Relaxed surfaces of CaHf2N3 (P-3m1)

Miller indices refer to the conventional cell with roughly a = 3.2 Å, c = 8.2 Å. A slab's termination, or an adsorbate's site, needn't be the most stable one. Unless it was free, the lattice is the bulk crystal's, which may come from another functional.

A (01-13) slab (12 Ca, 24 Hf and 36 N atoms), relaxed in r2SCAN:
72
Lattice="6.4903 0 0 -1.6226 11.7595 0 0 0 26.7749" pbc="T T F"
Ca 4.868 11.318 7.33
N 3.313 9.792 8.05
N -0.063 9.794 8.065
Hf 1.627 8.54 8.348
Hf 4.868 8.384 8.419
N 0.006 6.873 8.568
N 3.237 6.882 8.576
Hf 1.62 5.291 8.931
N 3.245 3.896 9.041
Hf 4.872 5.257 8.951
N 0.003 3.899 9.054
Ca 1.638 2.041 9.319
Ca 4.853 2.025 9.33
N 0.003 0.225 9.825
N 3.244 0.236 9.997
Hf 0.024 10.564 10.104
Hf 3.222 10.55 10.109
N 1.622 8.893 10.433
N 4.868 8.882 10.463
Hf 0.016 7.309 10.834
Hf 3.233 7.304 10.836
N 1.624 5.804 10.948
N 4.867 5.796 10.961
Ca -0.003 3.976 11.468
Ca 3.248 3.98 11.468
N 1.62 2.222 11.906
N 4.87 2.218 11.885
Hf -0.004 0.758 12.081
Hf 3.248 0.782 12.097
N -0.01 10.928 12.399
N 3.256 10.933 12.401
Hf 1.624 9.346 12.682
Hf 4.87 9.333 12.709
N -0.007 7.841 12.922
N 3.252 7.841 12.92
Ca 1.62 6.047 13.392
Ca 4.871 6.043 13.383
N 0.007 4.248 13.852
N 3.238 4.248 13.855
Hf 4.866 2.743 14.093
Hf 1.62 2.757 14.066
N 0.01 1.162 14.376
N 3.234 1.157 14.374
Hf 0.004 11.332 14.693
Hf 3.243 11.308 14.677
N 1.62 9.872 14.89
N 4.87 9.868 14.869
Ca 0.003 8.114 15.306
Ca 3.243 8.11 15.307
N 1.623 6.294 15.814
N 4.866 6.286 15.827
Hf -0.016 4.781 15.941
Hf 3.257 4.786 15.938
N 1.623 3.208 16.311
N 4.869 3.197 16.342
Hf -0.024 1.525 16.671
Hf 3.268 1.539 16.666
N 4.869 0.094 16.778
N 1.62 0.105 16.95
Ca 1.638 10.065 17.444
Ca 4.853 10.049 17.456
N -0.003 8.19 17.721
N 3.246 8.193 17.734
Hf 1.618 6.833 17.824
Hf 4.87 6.799 17.844
N -0.006 5.217 18.207
N 3.253 5.207 18.199
Hf 4.863 3.55 18.427
Hf 1.623 3.706 18.356
N 0.063 2.296 18.71
N 3.178 2.298 18.725
Ca 1.622 0.772 19.445
